Relaxed structures: amorphous As27Si20Ge7S46

A learned potential made each cell by melting and quenching, and set its density. DFT then relaxed only the atoms.

A cell of the glass (As22Ge6S37Si16), relaxed in r2SCAN-D3:
81
Lattice="13.3319 0 0 0 13.3319 0 0 0 13.3319" pbc="T T T"
S 1.865 7.507 0.15
As 7.344 1.013 0.339
S 13.007 10.524 0.327
Si 0.169 2.739 0.534
As 6.111 5.322 0.613
Si 11.47 9.09 0.67
S 11.509 2.326 0.907
Ge 4.031 7.9 0.961
As 5.199 2.079 1.336
S 9.762 10.175 1.428
S 12.056 7.429 1.895
S 3.731 10.034 2.001
S 1.445 3.274 2.15
As 6.401 3.861 2.58
S 1.989 12.949 2.578
S 5.519 12.825 3.091
Si 1.488 1.526 3.388
Si 10.14 10.177 3.547
Ge 5.322 10.442 3.558
Ge 4.362 5.318 3.795
Si 11.956 8.273 3.86
S 12.249 10.389 3.883
Si 3.658 13.179 3.91
S 8.841 11.721 4.202
S 12.949 1.107 4.341
S 5.606 7.339 4.276
S 11.39 4.458 4.386
S 9.893 8.266 4.5
S 3.193 1.81 4.643
S 0.153 7.391 5.054
Si 12.51 2.899 5.371
S 3.493 11.661 5.531
Si 12.711 5.515 5.691
S 0.92 4.036 5.872
S 4.482 4.991 6.202
Si 4.979 7.023 6.254
As 8.145 11.062 6.279
S 6.846 12.943 6.452
S 3.322 8.266 7.039
Si 4.843 12.475 7.013
S 11.435 2.182 7.067
As 8.483 4.762 7.275
S 9.892 11.987 7.433
S 11.893 5.791 7.632
S 4.209 0.969 7.824
S 6.385 7.758 7.79
Si 10.669 4.021 7.888
As 7.285 2.837 8.191
Ge 1.965 0.486 8.431
Si 4.644 8.648 8.642
S 10.837 8.814 8.781
As 4.922 11.106 9.004
Si 9.923 10.699 9.121
As 5.608 4.231 9.318
As 9.019 5.889 9.415
S 2.118 2.393 9.766
S 7.997 10.249 9.939
As 8.84 2.029 9.978
As 6.962 12.268 9.962
As 10.373 3.962 10.235
As 3.121 12.127 10.326
S 0.504 9.001 10.413
S 12.138 1.345 10.49
S 3.856 7.971 10.485
Si 11.769 9.345 10.636
S 11.215 11.423 10.642
As 6.969 5.825 10.692
Si 0.568 2.212 11.156
As 5.322 2.649 11.168
As 4.242 0.37 11.906
Si 7.547 2.558 11.906
As 4.893 9.217 12.109
S 0.504 4.066 12.232
S 10.848 8.158 12.178
As 6.246 12.405 12.39
Ge 1.256 9.366 12.519
As 8.07 4.722 12.615
As 3.186 10.928 12.582
Ge 11.798 0.448 12.746
S 0.944 0.897 12.912
As 4.341 3.797 13.078

A cell of the glass (As22Ge5S37Si16), relaxed in r2SCAN-D3:
80
Lattice="13.2782 0 0 0 13.2782 0 0 0 13.2782" pbc="T T T"
Si 8.093 0.752 0.162
S 7.743 4.685 0.234
Si 2.442 0.676 0.386
S 8.643 12.026 0.56
Si 3.779 7.763 0.903
Ge 11.564 1.803 1.166
S 11.183 4.132 1.189
S 5.01 9.492 1.254
S 1.838 8.158 1.702
S 1.459 12.563 1.701
S 3.785 1.573 1.796
As 1.247 5.992 1.853
S 7.594 1.734 1.99
S 4.993 6.33 1.962
Si 5.887 8.138 2.661
S 8.011 8.065 2.759
As 9.581 1.352 2.965
Si 2.481 0.503 3.118
S 10.347 10.907 3.119
As 8.298 4.578 3.785
S 0.862 1.68 3.915
As 2.508 6.08 4.027
Si 9.347 12.519 4.106
S 12.193 6.804 4.291
S 7.33 12.187 4.533
S 3.536 12.55 4.469
S 3.354 4.064 4.562
S 5.467 8.602 4.701
S 0.097 10.235 4.754
As 9.616 2.917 4.896
As 7.705 8.41 4.99
Si 11.346 10.814 4.996
As 5.905 2.484 5.395
Si 1.793 2.892 5.409
Si 0.56 5.974 5.4
Si 12.573 8.438 5.622
As 7.803 5.865 5.697
S 10.741 12.713 5.766
Ge 4.37 0.668 6.034
S 0.204 4.047 6.27
S 10.737 9.247 6.335
As 7.961 1.628 6.391
As 5.554 5.804 6.896
S 2.569 1.709 6.993
S 0.64 7.482 6.95
Ge 7.514 12.319 6.953
S 5.264 12.608 7.543
As 5.555 3.501 7.656
As 9.082 5.218 7.709
As 7.944 3.109 8.339
Si 7.124 6.281 8.619
S 7.302 8.404 8.688
S 10.565 8.059 9.66
As 0.077 4.928 9.8
S 12.448 10.884 9.767
As 1.935 0.192 9.994
S 12.537 2.809 10.191
As 2.422 4.207 10.152
Si 8.684 8.895 10.297
As 8.603 11.212 10.299
S 6.462 5.349 10.427
Si 1.221 2.299 10.854
S 0.535 8.003 10.885
Si 11.982 9.107 10.892
S 9.972 5.037 11.206
As 0.364 12.078 11.35
Si 8.058 5.862 11.756
As 3.453 12.819 11.816
Ge 10.483 11.723 11.92
S 6.658 0.742 11.968
As 13.23 6.14 12.033
As 2.216 10.736 12.052
Ge 6.844 11.582 12.134
S 3.603 7.133 12.159
S 8.043 7.949 12.158
S 9.898 1.777 12.618
As 2.309 5.335 12.626
S 11.274 9.655 12.781
S 1.09 2.221 13.027
Si 9.682 3.942 13.018

A cell of the glass (As22Ge6S37Si16), relaxed in r2SCAN-D3:
81
Lattice="13.3319 0 0 0 13.3319 0 0 0 13.3319" pbc="T T T"
S 4.376 8.978 0.112
Ge 6.279 4.723 0.233
S 13.287 4.56 0.332
S 10.345 6.348 0.35
As 10.396 12.121 0.552
S 9.899 3.176 0.663
S 6.221 2.549 0.955
Ge 8.667 5.016 1.042
Si 4.762 10.877 1.062
S 6.885 10.788 1.164
As 0.768 11.784 1.381
As 12.796 9.697 1.484
S 4.856 5.423 1.819
S 2.808 2.574 2.121
Si 4.79 3.358 2.289
As 11.915 11.773 2.479
S 9.139 8.84 2.794
S 3.89 11.134 2.994
S 0.792 8.725 3.052
S 8.317 5.354 3.236
S 5.758 8.079 3.561
S 11.516 6.357 3.872
Si 9.515 7.024 3.857
Si 3.134 2.306 4.202
S 5.188 2.85 4.328
Si 7.596 8.884 4.289
Si 5.021 9.89 4.399
Si 12.881 7.881 4.553
S 2.564 0.376 4.891
S 6.912 10.764 5.008
S 1.914 3.493 5.491
S 1.008 6.658 5.55
S 8.56 7.588 5.7
S 11.926 9.345 5.764
S 12.575 1.473 5.859
S 9.63 13.027 5.905
As 3.507 9.185 6.069
Si 1.353 1.571 6.204
As 11.711 12.861 6.757
Ge 4.545 6.985 6.901
As 1.278 11.566 6.91
As 7.886 0.672 6.978
Si 0.023 9.61 7.391
Si 0.736 7.394 7.52
As 3.591 11.049 7.635
S 1.995 1.471 8.226
S 12.341 6.469 8.348
S 5.621 3.956 8.489
S 2.573 6.71 8.466
As 9.102 2.057 8.622
As 7.399 12.194 8.634
As 12.103 0.691 8.911
As 0.999 12.907 9.015
As 5.769 7.649 9.107
S 12.216 9.931 9.151
As 5.322 0.004 9.355
Si 7.181 3.035 9.619
Si 11.862 7.89 9.908
As 2.902 10.227 9.885
Si 6.032 5.469 10.011
Si 8.693 0.219 10.107
S 9.772 7.736 10.193
As 3.605 7.889 10.254
S 8.001 4.781 10.568
As 10.913 12.867 10.716
S 11.428 4.263 10.936
Ge 4.757 11.527 10.987
As 5.994 1.609 11.125
S 6.672 10.372 11.102
Ge 0.293 5.149 11.355
S 13.038 7.598 11.609
S 4.889 5.178 11.823
S 7.842 0.632 11.987
As 11.569 10.846 12.051
Ge 9.695 8.393 12.403
As 0.246 12.324 12.387
As 11.728 0.62 12.807
S 7.484 7.598 12.8
Si 11.325 4.454 13.002
Si 6.426 9.366 12.958
S 4.106 12.407 13.017

A cell of the glass (As22Ge6S38Si17), relaxed in r2SCAN-D3:
83
Lattice="13.4398 0 0 0 13.4398 0 0 0 13.4398" pbc="T T T"
S 13.117 0.242 0.016
S 13.178 6.538 0.094
S 4.731 10.815 0.314
As 10.39 4.508 0.492
As 12.9 4.392 0.89
Si 12.659 11.971 1.217
S 7.95 9.75 1.62
Si 6.238 10.99 1.836
S 9.889 6.118 2.015
S 6.788 13.062 2.072
S 6.2 6.983 2.341
S 10.927 12.259 2.413
S 0.61 11.375 2.734
S 13.004 4.786 3.064
S 2.69 6.628 3.336
Si 7.016 8.759 3.279
S 5.052 4.096 3.384
S 5.436 10.214 3.647
Si 11.06 5.471 3.686
Si 4.762 6.204 3.686
Ge 10.535 8.874 3.779
S 1.845 2.6 3.949
Si 12.379 11.911 3.967
As 10.371 3.401 4.645
As 4.929 0.979 4.849
Si 3.77 3.063 4.764
S 8.357 8.443 4.844
S 12.756 0.4 4.868
S 11.42 7.046 5.039
Si 1.326 1.026 5.32
Si 2.835 7.434 5.293
S 11.615 10.519 5.346
As 3.136 12.808 5.265
S 2.221 9.469 5.356
S 4.947 7.106 5.613
As 8.195 3.981 5.699
As 7.524 12.029 5.976
As 9.607 13.416 6.362
S 3.845 4.043 6.611
As 11.627 4.087 6.726
S 1.674 6.615 6.889
Ge 8.183 1.937 7.082
As 4.164 0.537 7.164
Si 6.491 0.265 7.335
S 0.976 1.754 7.27
Ge 1.427 8.796 7.344
As 9.459 5.018 7.601
S 11.349 2.301 8.126
As 10.55 8.3 8.119
As 5.08 10.212 8.053
As 8.719 11.888 8.112
Ge 2.923 2.602 8.189
As 6.997 8.535 8.202
Ge 12.716 9.581 8.326
As 13.114 12.008 8.395
As 9.364 2.942 9.021
As 2.948 9.462 9.216
As 2.101 11.869 9.194
As 8.916 9.724 9.332
As 7.216 13.157 9.572
As 5.239 11.772 9.934
S 4.675 6.288 10.022
S 6.067 2.845 10.052
Si 6.498 7.446 10.238
Si 11.443 7.611 10.246
S 13.281 8.686 10.349
S 12.036 12.624 10.264
S 11.716 5.498 10.47
S 7.826 5.801 10.639
Si 5.954 4.819 10.87
S 1.892 12.125 11.406
Si 13.268 12.164 11.949
S 10.311 7.971 12.039
Ge 6.077 10.627 11.963
S 6.695 8.488 12.074
Si 6.142 2.378 12.158
Si 11.361 6.164 12.508
S 7.925 11.821 12.499
S 5.028 0.632 12.616
S 5.48 4.266 12.882
S 8.025 1.811 13.008
S 12.593 10.507 13.121
Si 6.936 0.03 13.431

A cell of the glass (As22Ge5S37Si16), relaxed in r2SCAN-D3:
80
Lattice="13.2782 0 0 0 13.2782 0 0 0 13.2782" pbc="T T T"
S 7.015 7.728 1.225
S 11.569 10.875 1.158
S 1.811 11.511 1.325
As 4.24 3.393 1.42
As 2.156 2.107 1.523
As 10.708 3.447 1.74
As 12.788 4.779 1.814
S 8.305 11.129 2.145
S 3.648 7.119 2.302
Si 0.103 10.796 2.29
As 7.606 2.196 2.37
Si 7.84 9.102 2.648
As 11.015 1.281 2.834
As 8.669 4.47 2.771
Si 10.252 10.525 2.812
Si 5.677 7.365 2.869
As 5.247 1.787 2.984
Si 3.951 5.116 3.084
S 0.314 8.81 3.127
Ge 0.889 3.272 3.32
S 9.794 8.485 3.268
S 5.906 5.515 3.933
S 6.255 9.02 4.072
As 13.162 12.134 4.191
As 8.971 1.3 4.261
S 10.969 11.571 4.535
As 12.455 2.05 4.679
As 2.5 4.438 4.852
Si 0.655 9.981 4.875
As 11.372 4.231 5.007
Ge 4.122 2.529 5.085
As 9.002 3.628 5.058
S 2.634 9.988 5.672
S 3.103 0.684 5.93
S 12.823 9.478 6.587
S 6.147 12.429 6.693
S 5.623 2.612 6.767
S 9.083 7.34 7.132
Si 4.757 0.72 7.278
Ge 11.877 4.176 7.367
Si 1.44 9.982 7.449
S 6.01 9.08 7.499
S 0.488 2.998 7.566
S 12.415 6.345 7.631
S 8.892 11.044 8.113
Si 6.747 10.985 8.153
Si 7.349 7.658 8.382
S 1.401 11.827 8.511
S 6.259 5.855 8.585
Si 10.638 6.934 8.577
S 2.056 8.692 8.986
As 10.264 3.372 9.054
S 4.054 0.667 9.285
S 11.243 8.878 9.386
S 1.706 5.535 9.616
As 0.898 3.428 9.731
S 7.516 1.262 9.752
Si 9.348 9.868 9.829
Si 1.67 10.466 10.145
S 6.052 11.254 10.127
Si 5.842 0.089 10.299
As 9.884 5.469 10.264
S 7.936 8.325 10.322
As 11.856 3.957 10.83
S 4.618 3.987 10.901
As 5.983 5.795 10.883
Si 3.088 5.44 11.201
S 4.229 7.219 11.33
S 3.243 10.767 11.569
S 9.842 10.793 11.6
As 13.259 10.704 11.716
Si 7.581 1.53 11.9
Ge 11.42 8.984 11.93
S 5.791 0.451 12.399
S 7.539 3.546 12.538
S 9.456 0.872 12.63
Ge 9.872 3.151 12.567
S 2.102 5.403 13.122
As 1.829 9.795 13.051
As 0.783 3.572 13.272

A cell of the glass (As22Ge6S38Si16), relaxed in r2SCAN-D3:
82
Lattice="13.3891 0 0 0 13.3891 0 0 0 13.3891" pbc="T T T"
As 11.11 2.458 0.108
As 6.769 9.358 0.111
As 2.051 7.088 0.544
S 12.482 9.192 1.334
S 10.523 12.436 1.344
As 4.761 4.194 1.373
As 7.823 6.039 1.508
Ge 8.609 8.451 1.549
As 5.438 6.527 1.738
As 0.95 10.492 1.673
As 2.337 4.154 1.856
Si 2.275 8.628 2.325
S 11.201 2.351 2.357
S 2.564 2.083 2.766
As 3.751 12.118 2.793
Si 11.381 0.287 2.853
As 4.409 9.659 2.966
S 0.063 0.005 3.261
Ge 7.018 8.896 3.397
As 5.572 0.008 3.93
S 1.37 7.601 3.947
As 0.277 11.221 3.934
Ge 2.266 5.524 3.963
As 4.381 2.248 4.116
S 7.368 10.879 4.387
S 10.184 13.177 4.559
As 2.496 11.89 4.906
S 4.246 5.382 5.019
S 7.126 7.455 5.133
S 9.292 3.156 5.229
As 3.737 9.737 5.336
S 1.087 4.671 5.672
Si 10.336 1.47 5.863
Si 5.814 10.873 5.869
S 3.339 2.051 6.118
S 5.462 12.946 6.173
Si 3.053 4.156 6.321
S 9.789 9.723 6.571
S 12.292 1.817 6.702
Si 7.932 8.62 6.71
S 6.432 3.17 6.874
Ge 8.651 3.504 7.497
S 6.476 9.876 7.648
S 9.376 0.773 7.685
S 8.615 7.104 8.059
S 12.222 7.636 8.174
Si 10.252 8.46 8.211
S 3.458 4.663 8.343
Si 11.384 1.018 8.455
Si 5.339 3.636 8.622
S 12.114 12.511 9.06
S 1.13 1.838 9.488
S 6.588 5.011 9.662
S 2.209 11.93 9.731
S 4.643 1.978 9.798
S 7.309 13.03 9.95
S 11.113 2.377 10.102
S 10.26 9.215 10.228
Si 11.951 7.928 10.275
Ge 0.493 13.206 10.297
S 0.134 4.996 10.373
Si 13.137 2.915 10.66
S 4.971 10.436 10.671
Si 6.204 1.15 10.947
As 11.504 5.736 11.143
S 0.213 8.759 11.328
Si 6.361 11.808 11.418
As 6.774 7.773 11.609
Si 6.629 4.383 11.707
Ge 3.181 11.508 11.762
S 7.564 2.462 11.922
As 4.364 4.584 12.34
S 3.326 8.195 12.447
As 8.221 5.961 12.467
S 7.964 11.015 12.523
S 5.192 13.351 12.451
As 0.097 13.348 12.736
As 10.984 0.041 12.772
Si 4.96 6.854 12.782
As 0.15 2.413 12.941
S 11.902 6.247 13.31
Si 13.273 7.882 13.264
